Relaxed crystal structures

NaCu2Te2 (P-3m1), relaxed in r2SCAN+rVV10:
{"group": "P-3m1", "cell": {"a": 4.112, "c": 7.867}, "sites": [["Na", "1a", 0, 0, 0], ["Cu", "2d", "1/3", "2/3", 0.4051], ["Te", "2d", "1/3", "2/3", 0.7319]]}

Nb2Te2Se (C2/m), relaxed in LDA:
{"group": "C2/m", "cell": {"a": 14.59, "b": 3.454, "c": 10.26, "beta": 123.05}, "sites": [["Nb", "4i", 0.161, 0, 0.3653], ["Nb", "4i", 0.254, 0, 0.1297], ["Te", "4i", 0.0837, 0, 0.8255], ["Te", "4i", 0.3738, 0, 0.4576], ["Se", "4i", 0.3744, 0, 0.8494]]}

CoPd2Te2 (Ibam), relaxed in r2SCAN+rVV10:
{"group": "Ibam", "cell": {"a": 6.256, "b": 11.08, "c": 5.202}, "sites": [["Co", "4a", 0, 0, 0.25], ["Pd", "8j", 0.1318, 0.3937, 0], ["Te", "8j", 0.2151, 0.1433, 0]]}

CeTe2I2 (C2/m), relaxed in r2SCAN+rVV10:
{"group": "C2/m", "cell": {"a": 7.651, "b": 14.75, "c": 7.709, "beta": 112.46}, "sites": [["Ce", "4g", 0, 0.1509, 0], ["Te", "4i", 0.1256, 0, 0.3292], ["Te", "4i", 0.3297, 0, 0.1135], ["I", "8j", 0.2287, 0.2041, 0.7433]]}

TlCu2Te2 (I4/mmm), relaxed in r2SCAN+rVV10:
{"group": "I4/mmm", "cell": {"a": 3.975, "c": 15.355}, "sites": [["Tl", "2a", 0, 0, 0], ["Cu", "4d", 0, 0.5, 0.25], ["Te", "4e", 0, 0, 0.3597]]}

Cs2PtTe2 (Immm), relaxed in r2SCAN+rVV10:
{"group": "Immm", "cell": {"a": 4.032, "b": 8.308, "c": 11.183}, "sites": [["Cs", "4i", 0, 0, 0.3001], ["Pt", "2b", 0, 0.5, 0.5], ["Te", "4g", 0, 0.2083, 0]]}

Pd2RhTe2 (Ibam), relaxed in r2SCAN+rVV10:
{"group": "Ibam", "cell": {"a": 6.391, "b": 10.911, "c": 5.505}, "sites": [["Rh", "4a", 0, 0, 0.25], ["Pd", "8j", 0.1376, 0.3915, 0], ["Te", "8j", 0.2331, 0.1462, 0]]}
